Relaxed surfaces of Se5In4 (I4/m)

Miller indices refer to the conventional cell with roughly a = 8.9 Å, c = 5.6 Å. A slab's termination, or an adsorbate's site, needn't be the most stable one. Unless it was free, the lattice is the bulk crystal's, which may come from another functional.

A (001) slab (16 In and 20 Se atoms), relaxed in r2SCAN:
36
Lattice="8.9292 0 0 0 8.9292 0 0 0 22.9538" pbc="T T F"
Se 0 0 6.736
Se 3.584 1.776 7.166
Se 7.153 3.584 7.166
Se 1.776 5.345 7.166
Se 5.345 7.153 7.166
In 6.304 0.813 7.316
In 0.813 2.625 7.316
In 8.117 6.304 7.316
In 2.625 8.117 7.316
In 3.639 1.856 9.898
In 7.073 3.639 9.898
In 1.856 5.29 9.898
In 5.29 7.073 9.898
Se 6.216 0.922 10.095
Se 0.922 2.714 10.095
Se 8.007 6.216 10.095
Se 2.714 8.007 10.095
Se 4.465 4.465 10.335
Se 0 0 12.619
Se 3.542 1.751 12.859
Se 7.178 3.542 12.859
Se 1.751 5.387 12.859
Se 5.387 7.178 12.859
In 6.32 0.825 13.056
In 0.825 2.609 13.056
In 8.104 6.32 13.056
In 2.609 8.104 13.056
In 3.652 1.84 15.638
In 7.089 3.652 15.638
In 1.84 5.277 15.638
In 5.277 7.089 15.638
Se 6.241 0.881 15.788
Se 0.881 2.688 15.788
Se 8.049 6.241 15.788
Se 2.688 8.049 15.788
Se 4.465 4.465 16.218

A (101) slab (12 In and 15 Se atoms), relaxed in r2SCAN with the first 11 atoms held:
27
Lattice="6.9361 0 0 1.1886 6.8335 0 0 0 28.3624" pbc="T T F"
In 3.52 4.048 11.533
Se 2.318 6.605 12
In 6.904 2.371 12.505
Se 5.748 4.834 12.955
In 3.402 0.463 13.405
Se 2.241 3.063 13.909
In 1.039 5.621 14.377
Se 5.716 1.28 14.882
Se 3.402 6.388 15.857
In 1.142 2.048 16.362
Se 6.877 4.606 16.83
Se 2.978 2.144 6.877
Se 7.975 6.524 7.683
In 2.313 4.346 8.017
In 5.554 2.4 8.207
In 1.919 0.745 8.885
Se 4.489 5.304 9.212
Se 1.291 3.035 10.173
Se 4.679 1.634 11.141
In 4.395 0.341 17.433
Se 3.365 2.873 17.795
In 2.039 5.22 18.546
Se 6.694 1.063 18.678
In 5.638 3.738 19.088
Se 4.367 6.066 19.651
Se 7.672 4.316 20.689
In 5.556 0.099 21.383

A (211) slab (16 In and 20 Se atoms), relaxed in r2SCAN with the first 13 atoms held:
36
Lattice="6.9361 0 0 3.3703 10.0672 0 0 0 27.1342" pbc="T T F"
In 3.52 4.41 11.157
Se 1.157 2.773 11.477
In 5.779 1.125 11.845
Se 6.877 9.65 12.113
Se 2.241 6.413 12.771
In 6.904 4.87 13.039
Se 4.59 3.223 13.407
In 2.228 1.586 13.727
Se 0 0 14.081
In 8.078 8.481 14.436
Se 5.716 6.844 14.755
In 3.402 5.197 15.124
Se 8.065 3.654 15.391
In 3.01 3.527 6.998
Se 1.14 1.325 7.317
Se 7.281 8.835 8.14
In 5.971 0.355 8.375
In 4.637 6.959 8.356
Se 2.281 5.447 8.998
Se 4.53 2.359 9.479
In 2.416 0.616 9.61
In 8.025 7.469 10.406
Se 3.555 9.157 10.365
Se 5.723 6.036 10.895
Se 3.433 0.472 16.007
In 4.602 8.896 16.387
Se 9.205 7.253 16.639
In 6.865 5.754 17.129
Se 4.467 4.282 17.411
In 2.322 2.562 17.83
In 7.857 9.462 18.292
Se 6.992 0.34 18.397
Se 5.912 7.754 18.624
In 5.81 2.61 18.913
Se 7.762 4.26 19.312
Se 3.707 1.424 19.918

A (321) slab (20 In and 25 Se atoms), relaxed in r2SCAN:
45
Lattice="6.9361 0 0 0.9931 14.5139 0 0 0 25.215" pbc="T T F"
In 5.321 11.234 7.058
Se 0.905 2.007 7.256
Se 1.917 6.074 7.603
Se 2.966 9.937 8.007
Se 4.548 3.528 8.317
In 7.056 4.358 8.316
Se 4.663 13.981 8.35
In 5.655 1.15 8.468
In 1.089 8.255 8.878
Se 5.556 7.018 9.423
In 2.102 1.326 9.625
Se 6.574 10.652 9.806
In 3.352 5.337 10.071
In 4.272 9.324 10.208
Se 7.913 14.378 10.351
Se 1.151 3.84 10.758
In 5.549 13.001 10.932
Se 2.191 7.761 11.3
Se 3.29 11.518 11.743
In 6.683 6.241 11.869
Se 3.413 0.82 12.024
In 0.95 10.047 12.325
Se 4.559 4.707 12.608
In 2.225 13.88 12.89
Se 5.705 8.593 13.191
In 2.434 3.173 13.346
Se 6.821 12.41 13.473
Se 6.927 1.652 13.915
In 4.562 10.927 14.283
Se 1.03 5.573 14.457
Se 2.198 9.549 14.864
In 4.845 0.09 15.007
In 5.765 4.076 15.144
Se 3.537 13.276 15.409
In 7.016 8.088 15.59
Se 3.562 2.396 15.792
In 1.093 1.158 16.337
In 3.463 8.263 16.747
In 2.062 5.056 16.899
Se 4.57 5.885 16.898
Se 5.448 9.947 16.865
Se 7.145 13.991 17.208
Se 0.265 3.34 17.613
Se 1.277 7.407 17.959
In 4.79 12.694 18.158
